Relaxed surfaces of Ta3Os (Pm-3n)

Miller indices refer to the conventional cell with roughly a = 5.1 Å. A slab's termination, or an adsorbate's site, needn't be the most stable one. Unless it was free, the lattice is the bulk crystal's, which may come from another functional.

A (100) slab (6 Os and 18 Ta atoms), relaxed in r2SCAN with the first 8 atoms held:
24
Lattice="5.1392 0 0 0 5.1392 0 0 0 29.0329" pbc="T T F"
Ta 0 2.57 12.589
Ta 1.285 0 13.874
Ta 3.854 0 13.874
Os 2.57 2.57 13.874
Ta 0 2.57 15.159
Os 0 0 16.444
Ta 2.57 1.285 16.444
Ta 2.57 3.854 16.444
Ta 0 2.57 7.535
Os 2.57 2.57 8.717
Ta 1.275 0 8.808
Ta 3.864 0 8.808
Ta 0 2.57 10.007
Os 0 0 11.315
Ta 2.57 1.284 11.315
Ta 2.57 3.855 11.315
Ta 0 2.57 17.761
Ta 1.276 0 18.971
Ta 3.863 0 18.971
Os 2.57 2.57 19.007
Ta 0 2.57 20.484
Os 0 0 21.386
Ta 2.57 1.257 21.42
Ta 2.57 3.882 21.42

A (100) slab (12 Os and 36 Ta atoms), relaxed in r2SCAN with the first 18 atoms held:
48
Lattice="5.1392 0 0 0 10.2785 0 0 0 30.3177" pbc="T T F"
Ta 2.57 0 12.589
Ta 2.57 5.139 12.589
Ta 0 1.285 13.874
Os 2.57 2.57 13.874
Ta 0 3.854 13.874
Ta 0 6.424 13.874
Os 2.57 7.709 13.874
Ta 0 8.994 13.874
Ta 2.57 0 15.159
Ta 2.57 5.139 15.159
Os 0 0 16.444
Ta 1.285 2.57 16.444
Ta 3.854 2.57 16.444
Os 0 5.139 16.444
Ta 1.285 7.709 16.444
Ta 3.854 7.709 16.444
Ta 2.57 0 17.728
Ta 2.57 5.139 17.728
Ta 2.57 0 7.564
Ta 0 1.269 8.845
Ta 0 9.009 8.845
Os 2.57 2.479 8.853
Ta 0 3.819 8.866
Ta 0 6.459 8.866
Os 2.57 7.799 8.853
Ta 2.57 5.139 9.79
Ta 2.57 0 10.051
Os 0 0 11.337
Ta 1.287 2.595 11.338
Ta 3.853 2.595 11.338
Os 0 5.139 11.292
Ta 1.287 7.683 11.338
Ta 3.853 7.683 11.338
Ta 0 1.277 19.01
Os 2.57 2.575 19.001
Ta 0 3.852 18.971
Ta 0 6.427 18.971
Os 2.57 7.703 19.001
Ta 0 9.001 19.01
Ta 2.57 5.139 20.278
Ta 2.57 0 20.485
Os 0 0 21.404
Ta 1.282 2.629 21.468
Ta 3.857 2.629 21.468
Ta 1.282 7.65 21.468
Ta 3.857 7.65 21.468
Os 0 5.139 21.581
Ta 2.57 5.139 22.762

A (210) slab (20 Os and 60 Ta atoms), relaxed in r2SCAN:
80
Lattice="5.1392 0 0 0 22.9834 0 0 0 26.3917" pbc="T T F"
Os 0 22.922 7.816
Ta 0 4.728 8.192
Ta 0 16.359 8.202
Ta 2.57 0.612 8.529
Ta 2.57 6.095 8.589
Ta 2.57 11.74 8.615
Ta 2.57 17.781 8.624
Os 2.57 3.452 8.707
Ta 1.303 9.044 8.707
Ta 3.837 9.044 8.707
Os 2.57 15.148 8.718
Ta 1.286 20.743 8.847
Ta 3.853 20.743 8.847
Ta 0 2.36 9.193
Ta 0 13.969 9.154
Os 0 6.816 9.668
Os 0 18.43 9.744
Ta 0 11.515 10.151
Ta 0 0.073 10.389
Ta 2.57 13.225 10.71
Os 2.57 10.296 10.817
Ta 2.57 7.364 10.883
Ta 1.29 16.14 10.926
Ta 3.85 16.14 10.926
Ta 2.57 1.648 10.956
Ta 1.288 4.546 10.951
Ta 3.851 4.546 10.951
Ta 2.57 18.972 10.953
Os 2.57 21.84 11.033
Ta 0 9.203 11.429
Ta 0 20.747 11.608
Os 0 13.786 11.931
Os 0 2.303 12.098
Ta 0 6.89 12.608
Ta 0 18.408 12.663
Ta 2.57 8.639 13.132
Ta 1.283 11.488 13.063
Ta 3.856 11.488 13.063
Ta 2.57 14.348 13.096
Os 2.57 5.746 13.196
Os 2.57 17.238 13.196
Ta 1.283 0.003 13.329
Ta 3.856 0.003 13.329
Ta 2.57 2.853 13.259
Ta 2.57 20.127 13.296
Ta 0 16.067 13.729
Ta 0 4.602 13.784
Os 0 9.189 14.294
Os 0 20.689 14.461
Ta 0 13.728 14.784
Ta 0 2.289 14.962
Ta 1.288 6.946 15.441
Ta 3.851 6.946 15.441
Ta 2.57 9.844 15.436
Os 2.57 12.635 15.359
Ta 2.57 15.504 15.439
Ta 2.57 4.128 15.508
Ta 1.29 18.335 15.466
Ta 3.85 18.335 15.466
Os 2.57 1.196 15.574
Ta 2.57 21.25 15.682
Ta 0 11.418 16.002
Ta 0 22.96 16.24
Os 0 16.045 16.648
Os 0 4.676 16.723
Ta 0 9.132 17.199
Ta 0 20.506 17.238
Ta 1.286 13.733 17.545
Ta 3.853 13.733 17.545
Ta 1.303 2.448 17.684
Ta 3.837 2.448 17.684
Os 2.57 8.04 17.685
Os 2.57 19.327 17.674
Ta 2.57 5.397 17.803
Ta 2.57 16.694 17.768
Ta 2.57 22.735 17.777
Ta 2.57 10.88 17.863
Ta 0 6.764 18.2
Ta 0 18.116 18.19
Os 0 11.553 18.576

A (111) slab (16 Os and 48 Ta atoms), relaxed in r2SCAN:
64
Lattice="7.268 0 0 0 12.5885 0 0 0 26.7686" pbc="T T F"
Os 7.246 0.003 7.833
Ta 2.849 0.19 8.255
Ta 5.683 2.409 8.26
Ta 6.706 6.793 8.321
Ta 1.655 8.743 8.342
Ta 6.022 9.946 8.252
Ta 2.53 3.369 8.369
Os 0.047 4.247 9.032
Os 3.596 10.45 9.051
Ta 4.517 4.705 9.626
Ta 1.905 6.337 9.638
Ta 4.602 7.826 9.646
Ta 5.425 0.114 9.666
Ta 0.946 1.478 9.695
Ta 0.774 11.017 9.707
Os 3.631 2.11 10.401
Os 7.266 8.391 10.424
Ta 6.382 2.628 11.185
Ta 1.842 4.213 11.17
Ta 6.355 5.764 11.156
Ta 2.739 8.884 11.162
Ta 5.437 10.515 11.169
Ta 2.697 12.059 11.179
Os 7.258 0.004 11.937
Os 3.646 6.29 11.886
Ta 4.54 0.54 12.632
Ta 1.827 2.096 12.646
Ta 4.544 3.671 12.63
Ta 0.907 6.823 12.638
Ta 5.466 8.389 12.635
Ta 0.893 9.95 12.647
Os 0.009 4.198 13.389
Os 3.625 10.488 13.38
Ta 1.807 0.003 14.123
Ta 6.362 1.558 14.137
Ta 2.741 4.737 14.122
Ta 5.436 6.298 14.134
Ta 2.727 7.864 14.131
Ta 6.358 11.016 14.138
Os 3.644 2.094 14.832
Os 7.256 8.397 14.882
Ta 0.937 2.628 15.589
Ta 5.465 4.172 15.599
Ta 0.895 5.803 15.607
Ta 4.547 8.923 15.612
Ta 1.792 10.474 15.598
Ta 4.52 12.059 15.583
Os 3.636 6.296 16.345
Os 0.003 12.577 16.367
Ta 2.688 0.62 17.074
Ta 5.477 1.984 17.102
Ta 2.86 3.669 17.062
Ta 6.3 6.861 17.123
Ta 1.729 8.35 17.13
Ta 6.385 9.982 17.142
Os 0.038 4.236 17.718
Os 3.587 10.44 17.737
Ta 1.979 5.944 18.427
Ta 4.196 7.893 18.448
Ta 1.104 11.317 18.4
Ta 0.785 1.908 18.514
Ta 4.88 4.741 18.516
Ta 5.219 12.277 18.508
Os 3.656 2.095 18.935

A (110) slab (12 Os and 36 Ta atoms), relaxed in r2SCAN:
48
Lattice="5.1392 0 0 0 14.536 0 0 0 25.802" pbc="T T F"
Ta 1.283 12.7 7.741
Ta 3.856 12.7 7.741
Ta 0 1.018 8.416
Ta 2.57 2.473 8.426
Ta 0 8.43 8.453
Ta 2.57 9.846 8.452
Os 2.57 0.035 9.249
Os 0 3.458 9.325
Os 0 10.849 9.278
Os 2.57 7.418 9.368
Ta 2.57 4.505 10.059
Ta 0 6.425 10.077
Ta 2.57 11.74 10.231
Ta 0 13.671 10.219
Ta 1.281 1.823 11.113
Ta 3.858 1.823 11.113
Ta 1.286 9.081 11.174
Ta 3.853 9.081 11.174
Ta 0 4.586 11.907
Ta 2.57 6.337 11.937
Ta 0 11.796 12.032
Ta 2.57 13.615 12.007
Os 2.57 3.648 12.846
Os 0 0 12.901
Os 0 7.268 12.901
Os 2.57 10.888 12.955
Ta 2.57 0.921 13.795
Ta 0 2.74 13.77
Ta 2.57 8.199 13.865
Ta 0 9.95 13.895
Ta 1.286 5.455 14.628
Ta 3.853 5.455 14.628
Ta 1.281 12.713 14.689
Ta 3.858 12.713 14.689
Ta 0 0.865 15.583
Ta 2.57 2.796 15.571
Ta 0 8.111 15.725
Ta 2.57 10.031 15.743
Os 2.57 7.118 16.434
Os 0 3.687 16.524
Os 0 11.078 16.477
Os 2.57 14.501 16.553
Ta 2.57 4.69 17.35
Ta 0 6.106 17.349
Ta 2.57 12.063 17.376
Ta 0 13.518 17.386
Ta 1.283 1.836 18.061
Ta 3.856 1.836 18.061

A (211) slab (10 Os and 30 Ta atoms), relaxed in r2SCAN:
40
Lattice="7.268 0 0 0 8.9014 0 0 0 24.3414" pbc="T T F"
Ta 2.446 3.805 7.642
Ta 4.822 8.256 7.642
Ta 1.768 0.533 7.935
Ta 5.5 4.983 7.935
Os 0.023 2.951 8.183
Os 7.245 7.402 8.183
Ta 4.409 2.282 8.543
Ta 2.859 6.733 8.543
Ta 6.338 0.804 9.561
Ta 0.93 5.255 9.561
Ta 1.816 2.166 10.07
Os 3.627 4.44 10.066
Ta 5.452 6.616 10.07
Os 3.641 8.89 10.066
Ta 6.371 3.733 10.612
Ta 0.897 8.184 10.612
Ta 4.536 2.234 11.655
Ta 2.732 6.685 11.655
Os 0 1.484 12.171
Ta 1.828 3.709 12.171
Os 0 5.934 12.171
Ta 5.44 8.16 12.171
Ta 2.732 0.733 12.686
Ta 4.536 5.183 12.686
Ta 6.371 3.685 13.729
Ta 0.897 8.136 13.729
Ta 5.452 0.802 14.271
Os 3.627 2.978 14.276
Ta 1.816 5.252 14.271
Os 3.641 7.429 14.276
Ta 0.93 2.163 14.78
Ta 6.338 6.614 14.78
Ta 2.859 0.685 15.798
Ta 4.409 5.136 15.798
Os 7.245 0.016 16.158
Os 0.023 4.467 16.158
Ta 5.5 2.434 16.406
Ta 1.768 6.885 16.406
Ta 2.446 3.613 16.699
Ta 4.822 8.063 16.699

A (321) slab (16 Os and 48 Ta atoms), relaxed in r2SCAN:
64
Lattice="8.9014 0 0 2.9671 11.102 0 0 0 25.2014" pbc="T T F"
Ta 3.398 8.92 7.572
Ta 5.47 5.959 7.778
Ta 5.051 0.869 8.043
Ta 8.314 1.649 7.96
Ta 9.912 7.334 7.952
Os 10.245 10.328 8.008
Os 5.882 10.345 8.095
Ta 3.812 3.874 8.226
Ta 9.447 4.44 8.773
Ta 2.308 1.861 8.921
Ta 6.637 3.455 9.082
Os 3.005 6.329 9.122
Ta 8.192 9.038 9.143
Os 7.511 6.295 9.177
Ta 5.121 8.159 9.487
Ta 3.757 10.94 9.637
Ta 6.588 0.61 10.224
Ta 11.107 8.944 10.272
Os 4.448 2.387 10.535
Os 8.879 2.378 10.519
Ta 6.709 10.661 10.546
Ta 5.23 5.117 10.557
Ta 2.212 4.192 10.843
Ta 9.655 6.924 10.887
Ta 8.155 4.947 11.557
Ta 6.683 7.728 11.561
Ta 3.713 6.749 11.901
Os 4.459 9.507 11.944
Os 8.904 9.497 11.931
Ta 2.257 1.185 11.95
Ta 6.68 2.969 12.249
Ta 8.158 0.211 12.287
Ta 3.711 3.754 12.915
Ta 5.189 0.996 12.953
Ta 9.612 2.78 13.251
Os 5.932 5.57 13.27
Os 10.377 5.56 13.258
Ta 11.123 8.318 13.3
Ta 8.153 7.339 13.641
Ta 6.68 10.12 13.644
Ta 5.181 8.143 14.314
Ta 3.722 10.875 14.359
Ta 9.605 9.95 14.644
Os 2.99 1.587 14.683
Os 7.421 1.578 14.666
Ta 8.127 4.406 14.655
Ta 3.729 6.124 14.929
Ta 5.281 3.355 14.977
Ta 2.178 4.127 15.564
Ta 9.714 6.908 15.714
Os 7.325 8.772 16.024
Ta 5.231 0.51 16.119
Ta 6.644 6.029 16.058
Os 2.929 8.738 16.079
Ta 0.659 2.104 16.281
Ta 5.388 10.627 16.428
Ta 8.057 0.091 16.975
Os 8.953 4.722 17.107
Ta 3.555 2.316 17.241
Ta 6.818 3.096 17.159
Os 4.591 4.739 17.194
Ta 4.924 7.734 17.249
Ta 9.366 9.108 17.424
Ta 2.536 6.147 17.629

A (310) slab (28 Os and 84 Ta atoms), relaxed in r2SCAN:
112
Lattice="5.1392 0 0 0 32.5034 0 0 0 26.2762" pbc="T T F"
Ta 1.282 30.053 7.755
Ta 3.858 30.053 7.755
Ta 2.57 0.191 7.903
Ta 2.57 16.339 7.935
Ta 0 4.603 8.066
Ta 0 20.956 8.069
Os 2.57 3.303 8.417
Os 2.57 19.683 8.423
Os 0 11.163 8.476
Ta 2.57 5.933 8.643
Os 0 27.678 8.555
Ta 0 2.139 8.734
Ta 0 18.438 8.709
Ta 2.57 22.291 8.676
Ta 1.283 8.88 9.199
Ta 3.856 8.88 9.199
Ta 2.57 11.775 9.3
Ta 1.281 25.212 9.268
Ta 3.858 25.212 9.268
Ta 0 15.96 9.43
Ta 2.57 27.941 9.42
Ta 0 32.145 9.495
Os 0 6.475 9.832
Os 2.57 14.589 9.77
Os 0 22.781 9.87
Os 2.57 30.854 10.006
Ta 0 13.451 10.166
Ta 2.57 17.524 10.157
Ta 2.57 1.188 10.27
Ta 0 29.684 10.449
Ta 1.288 20.357 10.747
Ta 3.851 20.357 10.747
Ta 1.289 4.052 10.754
Ta 3.85 4.052 10.754
Ta 0 10.986 11.033
Ta 2.57 6.86 11.086
Ta 2.57 23.162 11.136
Ta 0 27.247 11.231
Os 0 17.899 11.441
Os 0 1.626 11.521
Os 2.57 9.706 11.494
Os 2.57 26.007 11.615
Ta 2.57 12.53 11.804
Ta 0 8.539 11.936
Ta 0 24.819 12.035
Ta 2.57 28.835 12.006
Ta 1.284 15.425 12.209
Ta 3.855 15.425 12.209
Ta 1.286 31.695 12.376
Ta 3.853 31.695 12.376
Ta 2.57 2.029 12.739
Ta 0 6.099 12.733
Ta 2.57 18.266 12.665
Ta 0 22.36 12.767
Os 0 12.995 13.013
Os 2.57 4.876 13.138
Os 2.57 21.127 13.138
Os 0 29.259 13.263
Ta 0 3.652 13.544
Ta 2.57 7.722 13.537
Ta 0 19.895 13.509
Ta 2.57 23.988 13.611
Ta 1.286 10.559 13.9
Ta 3.853 10.559 13.9
Ta 1.284 26.829 14.067
Ta 3.855 26.829 14.067
Ta 0 17.435 14.241
Ta 0 1.212 14.341
Ta 2.57 13.419 14.27
Ta 2.57 29.725 14.473
Os 2.57 16.248 14.661
Os 2.57 0.045 14.782
Os 0 8.125 14.755
Os 0 24.355 14.835
Ta 0 15.007 15.045
Ta 2.57 19.093 15.14
Ta 2.57 2.891 15.19
Ta 0 31.269 15.243
Ta 1.289 5.699 15.522
Ta 3.85 5.699 15.522
Ta 1.288 21.897 15.529
Ta 3.851 21.897 15.529
Ta 0 12.57 15.827
Ta 2.57 8.563 16.006
Ta 2.57 24.73 16.119
Ta 0 28.804 16.11
Os 2.57 11.401 16.27
Os 0 3.276 16.444
Os 0 19.473 16.406
Os 2.57 27.665 16.506
Ta 0 10.109 16.781
Ta 0 26.294 16.846
Ta 2.57 14.314 16.857
Ta 1.281 17.042 17.008
Ta 3.858 17.042 17.008
Ta 2.57 30.48 16.976
Ta 1.283 0.871 17.077
Ta 3.856 0.871 17.077
Ta 0 7.612 17.542
Ta 2.57 3.818 17.633
Ta 2.57 19.963 17.6
Ta 0 23.817 17.567
Os 0 14.576 17.721
Os 0 31.091 17.8
Os 2.57 6.448 17.859
Os 2.57 22.572 17.853
Ta 0 5.148 18.21
Ta 0 21.298 18.207
Ta 2.57 25.916 18.342
Ta 2.57 9.56 18.373
Ta 1.282 12.201 18.521
Ta 3.858 12.201 18.521

A (221) slab (24 Os and 72 Ta atoms), relaxed in r2SCAN:
96
Lattice="11.4917 0 0 -4.5967 13.79 0 0 0 25.1785" pbc="T T F"
Ta 0.564 2.574 7.639
Ta 6.507 2.742 7.62
Os 9.179 3.177 7.789
Ta 0.824 13.772 8.102
Ta 3.151 6.633 8.169
Ta 3.479 2.36 8.315
Ta 8.172 5.686 8.287
Ta 0.916 9.326 8.416
Ta 5.8 12.785 8.423
Os 1.23 0.32 8.533
Os -1.17 7.329 8.609
Ta 7.938 0.654 8.848
Ta 5.587 7.593 8.81
Ta -0.494 4.531 9.146
Ta 5.276 4.597 9.134
Ta 3.067 11.313 9.136
Ta -2.586 11.455 9.05
Os 2.299 4.506 9.201
Os 0.036 11.546 9.296
Ta 7.921 8.383 9.633
Ta 10.269 1.544 9.672
Os 5.765 1.913 10.039
Ta 8.052 3.72 10.044
Ta 1.124 7.174 9.996
Os 3.448 8.817 9.954
Ta 5.827 10.597 9.984
Ta 3.439 0.283 10.051
Ta 1.126 2.276 10.521
Ta -1.241 9.211 10.469
Ta -1.699 6.132 10.854
Ta 4.036 6.104 10.896
Os 6.874 6.153 10.871
Ta -3.968 12.948 10.89
Ta 1.773 12.976 10.889
Os 4.614 12.997 10.871
Ta 3.457 3.068 11.313
Ta 1.131 9.967 11.311
Ta 1.14 5.171 11.709
Ta 5.715 8.659 11.717
Os 8.034 10.367 11.717
Ta 8.044 1.733 11.753
Os -1.137 3.442 11.755
Ta -1.148 12.095 11.753
Ta 3.46 10.718 12.138
Ta 5.752 3.82 12.167
Ta 10.924 0.729 12.601
Os 2.291 0.763 12.616
Ta 5.199 0.778 12.576
Ta 8.591 7.65 12.602
Os 0.008 7.665 12.562
Ta 2.866 7.699 12.577
Ta 8.038 4.607 13.012
Ta 5.733 11.499 13.041
Os 3.435 4.985 13.424
Ta 5.746 6.694 13.426
Ta -1.151 10.122 13.426
Ta 1.158 3.257 13.469
Os 1.16 11.85 13.462
Ta 3.479 13.558 13.462
Ta -1.159 5.359 13.865
Ta -3.429 12.251 13.867
Ta 3.997 2.295 14.324
Os 6.916 2.274 14.307
Ta 9.754 2.323 14.282
Os 4.579 9.22 14.308
Ta 7.42 9.242 14.289
Ta 1.669 9.269 14.289
Ta 1.172 6.151 14.658
Ta -1.057 13.007 14.709
Ta 5.738 4.707 15.135
Os 8.025 6.514 15.14
Ta -1.14 8.144 15.128
Ta 1.174 1.253 15.182
Ta 3.366 11.621 15.195
Os 5.745 13.4 15.224
Ta 5.869 0.044 15.545
Ta 3.521 6.883 15.506
Os -2.335 10.672 15.883
Ta 8.514 3.83 16.044
Os -0.001 3.921 15.978
Ta 2.792 3.896 16.033
Ta 6.127 10.904 16.043
Ta 0.288 10.762 16.128
Ta 5.853 7.773 16.33
Ta 8.203 0.835 16.368
Os 3.468 1.098 16.57
Os 1.068 8.107 16.646
Ta 3.393 9.433 16.756
Ta -3.214 12.891 16.762
Ta 5.618 2.742 16.892
Ta -1.18 6.068 16.863
Ta 10.639 1.794 17.01
Ta 8.37 8.446 17.076
Os 4.611 5.251 17.39
Ta 1.735 5.853 17.54
Ta 7.283 5.685 17.559
